Relaxed point defects in Ag8Ru8O27 (Pm)

Each is one defect in a periodic cell, named by the atoms that it adds and removes. Nearby atoms may have rearranged, and its site needn't be the most stable one. Unless it was free, the lattice is the bulk crystal's, which may come from another functional.

One O vacancy (Ag16O53Ru16, net moment 0.4 μB), relaxed in r2SCAN:
85
Lattice="0.0679 7.075 -7.2022 -9.9844 0 -7.1452 19.9688 14.1499 14.2904" pbc="T T T"
O -6.065 8.461 -11.444
O -4.208 8.277 -9.875
Ru -2.471 8.73 -8.944
O -2.4 6.968 -8.281
O -0.954 9.084 -7.897
O -1.467 11.734 -7.62
Ru -4.863 3.613 -7.036
O -6.3 4.915 -6.91
O -0.773 10.416 -5.53
O -4.115 3.872 -5.438
Ag -2.354 5.324 -5.419
Ru 2.491 8.869 -5.434
Ru 2.533 12.443 -5.437
O -0.778 6.904 -5.304
O 2.572 10.651 -4.892
O 4.099 12.753 -4.269
O 1.129 8.601 -4.162
O 1.445 12.931 -4.002
O 1.44 5.823 -3.919
O 3.619 15.367 -3.817
Ru 0.009 7.027 -3.591
Ag 0.014 10.57 -3.592
Ag 4.974 10.603 -3.521
O -0.937 5.5 -2.926
O 5.829 15.602 -2.738
O -2.661 3.437 -2.58
Ru -2.567 5.229 -1.894
O 0.929 7.306 -1.88
Ag 2.546 5.396 -1.764
Ru 7.551 15.834 -1.788
O 0.889 3.676 -1.722
Ag 2.44 8.837 -1.742
O 3.926 10.362 -1.644
O 7.574 14.068 -1.134
O 5.823 12.147 -0.973
O 9.096 16.113 -0.692
O 6.356 9.389 -0.451
Ag 4.673 7.111 -0.394
O 8.492 18.821 -0.416
Ru -0.027 3.536 -0.061
Ru 10.02 17.667 -0.063
Ag 0.021 7.047 -0.012
Ru 5.023 10.649 -0.018
O 1.304 2.191 0.32
O 0.996 5.051 0.542
O 4.024 9.254 0.817
O 2.505 7.127 1.046
O 6.012 10.984 1.572
Ag 7.624 12.377 1.631
Ag 7.653 15.911 1.678
O 9.14 17.508 1.657
Ru 12.512 19.489 1.745
O 5.891 7.553 1.756
Ag 7.565 8.972 1.752
O 9.147 13.889 1.811
Ru 12.544 15.974 1.805
O 12.625 17.748 2.561
O 10.983 15.665 2.917
O 14.044 19.872 3.118
Ru 5.114 7.167 3.298
Ru 9.985 14.134 3.564
Ag 10.012 17.659 3.551
Ag 14.997 17.689 3.559
O 6.5 5.955 3.742
O 8.52 8.231 3.919
O 9.063 12.587 4.22
O 7.507 10.515 4.561
Ru 7.488 12.277 5.23
O 10.87 14.291 5.24
Ag 12.551 15.951 5.335
Ag 12.5 12.425 5.381
O 10.772 10.812 5.471
O 15.762 19.084 6.061
Ag 14.699 14.155 6.696
O 16.492 16.547 6.796
Ag 9.987 14.142 7.121
O 13.917 16.313 7.371
O 11.363 9.442 7.597
O 13.681 12.008 7.56
O 10.959 12.093 7.817
O 12.417 14.185 8.254
O 15.997 14.402 8.761
Ru 15.191 14.173 10.321
O 16.515 12.927 10.839
O 18.479 15.312 11.034
